Relaxed surfaces of InPtPdNa2 (P3m1)

Miller indices refer to the conventional cell with roughly a = 4.6 Å, c = 5.8 Å. A slab's termination, or an adsorbate's site, needn't be the most stable one. Unless it was free, the lattice is the bulk crystal's, which may come from another functional.

A (0001) slab (2 In, 4 Na, 2 Pd and 2 Pt atoms), relaxed in RPBE with the first 6 atoms held:
10
Lattice="4.6977 0 0 -2.3488 4.0683 0 0 0 25.5397" pbc="T T F"
Na 2.349 1.356 6.155
Pt 0 2.712 7.862
In 0 0 8.329
Pd 2.349 1.356 8.996
Na 0 2.712 10.713
Na 2.349 1.356 12.326
Pt 0 2.712 13.998
In 0 0 14.483
Pd 2.349 1.356 15.16
Na 0 2.712 16.856

A (0001) slab with O added as an adsorbate (6 In, 12 Na, 1 O, 6 Pd and 6 Pt atoms), relaxed in RPBE with the first 18 atoms held:
31
Lattice="0 8.1366 0 -7.0465 4.0683 0 0 0 25.5397" pbc="T T F"
Na -2.349 1.356 6.155
Na -4.698 5.424 6.155
Na 0 5.424 6.155
Pt -4.698 2.712 7.862
Pt 0 2.712 7.862
Pt -2.349 6.781 7.862
In 0 0 8.329
In -2.349 4.068 8.329
In -4.698 8.137 8.329
Pd -2.349 1.356 8.996
Pd -4.698 5.424 8.996
Pd 0 5.424 8.996
Na -4.698 2.712 10.713
Na 0 2.712 10.713
Na -2.349 6.781 10.713
Na -2.349 1.356 12.326
Na -4.698 5.424 12.326
Na 0 5.424 12.326
Pt -4.713 2.721 14.061
Pt 0 2.694 14.061
Pt -2.333 6.789 14.061
In -2.349 4.068 14.524
In -4.698 8.137 14.524
In 0 0 14.749
Pd -2.427 1.401 15.089
Pd 0 5.335 15.089
Pd -4.62 5.469 15.089
O 0 0 16.949
Na 0 2.259 17.007
Na -5.09 2.939 17.007
Na -1.956 7.007 17.007

A (0001) slab with O added as an adsorbate (6 In, 12 Na, 1 O, 6 Pd and 6 Pt atoms), relaxed in RPBE with the first 18 atoms held:
31
Lattice="0 8.1366 0 -7.0465 4.0683 0 0 0 25.5397" pbc="T T F"
Na -2.349 1.356 6.155
Na -4.698 5.424 6.155
Na 0 5.424 6.155
Pt -4.698 2.712 7.862
Pt 0 2.712 7.862
Pt -2.349 6.781 7.862
In 0 0 8.329
In -2.349 4.068 8.329
In -4.698 8.137 8.329
Pd -2.349 1.356 8.996
Pd -4.698 5.424 8.996
Pd 0 5.424 8.996
Na -4.698 2.712 10.713
Na 0 2.712 10.713
Na -2.349 6.781 10.713
Na -2.349 1.356 12.326
Na -4.698 5.424 12.326
Na 0 5.424 12.326
Pt -7.029 6.786 13.928
Pt -2.345 6.763 13.928
Pt -4.706 2.717 14.096
In -2.327 4.062 14.451
In -4.681 8.121 14.451
In -0.057 0.033 14.67
Pd -4.657 5.432 15.085
Pd -7.033 9.454 15.085
Pd -2.506 1.447 15.3
O -0.985 0.569 16.606
Na -0.001 2.586 16.862
Na -4.938 2.851 16.922
Na -2.241 6.845 16.862

A (0001) slab (6 In, 12 Na, 6 Pd and 6 Pt atoms), relaxed in RPBE with the first 18 atoms held:
30
Lattice="0 8.1366 0 -7.0465 4.0683 0 0 0 25.5397" pbc="T T F"
Na -2.349 1.356 6.155
Na -4.698 5.424 6.155
Na 0 5.424 6.155
Pt -4.698 2.712 7.862
Pt 0 2.712 7.862
Pt -2.349 6.781 7.862
In 0 0 8.329
In -2.349 4.068 8.329
In -4.698 8.137 8.329
Pd -2.349 1.356 8.996
Pd -4.698 5.424 8.996
Pd 0 5.424 8.996
Na -4.698 2.712 10.713
Na 0 2.712 10.713
Na -2.349 6.781 10.713
Na -2.349 1.356 12.326
Na -4.698 5.424 12.326
Na 0 5.424 12.326
Pt -4.693 2.71 14.017
Pt 0 2.717 14.017
Pt -2.353 6.778 14.017
In 0 0 14.476
In -2.349 4.068 14.507
In -4.698 8.137 14.507
Pd -2.35 1.357 15.136
Pd -4.697 5.425 15.136
Pd 0 5.423 15.136
Na -4.721 2.726 16.863
Na 0 2.685 16.863
Na -2.325 6.794 16.863

A (0001) slab with CO added as an adsorbate (1 C, 6 In, 12 Na, 1 O, 6 Pd and 6 Pt atoms), relaxed in RPBE with the first 18 atoms held:
32
Lattice="0 8.1366 0 -7.0465 4.0683 0 0 0 25.5397" pbc="T T F"
Na -4.698 2.712 6.184
Na 0 2.712 6.184
Na -2.349 6.781 6.184
Pd -2.349 1.356 7.88
Pd -4.698 5.424 7.88
Pd 0 5.424 7.88
In 0 0 8.557
In -2.349 4.068 8.557
In -4.698 8.137 8.557
Pt -4.698 2.712 9.042
Pt 0 2.712 9.042
Pt -2.349 6.781 9.042
Na -2.349 1.356 10.713
Na -4.698 5.424 10.713
Na 0 5.424 10.713
Na -4.698 2.712 12.326
Na 0 2.712 12.326
Na -2.349 6.781 12.326
Pd -2.302 1.384 14.094
Pd 0 5.37 14.094
Pd -4.744 5.451 14.091
In -2.356 4.072 14.651
In -4.693 8.139 14.651
In 0 8.131 14.651
Pt -2.349 6.781 15.155
Pt -4.699 10.848 15.155
Pt -0.003 2.714 15.666
Na -4.491 5.305 16.942
Na -0.001 5.664 16.943
Na -2.557 9.374 16.943
C -7.041 6.777 17.52
O -7.033 6.773 18.712
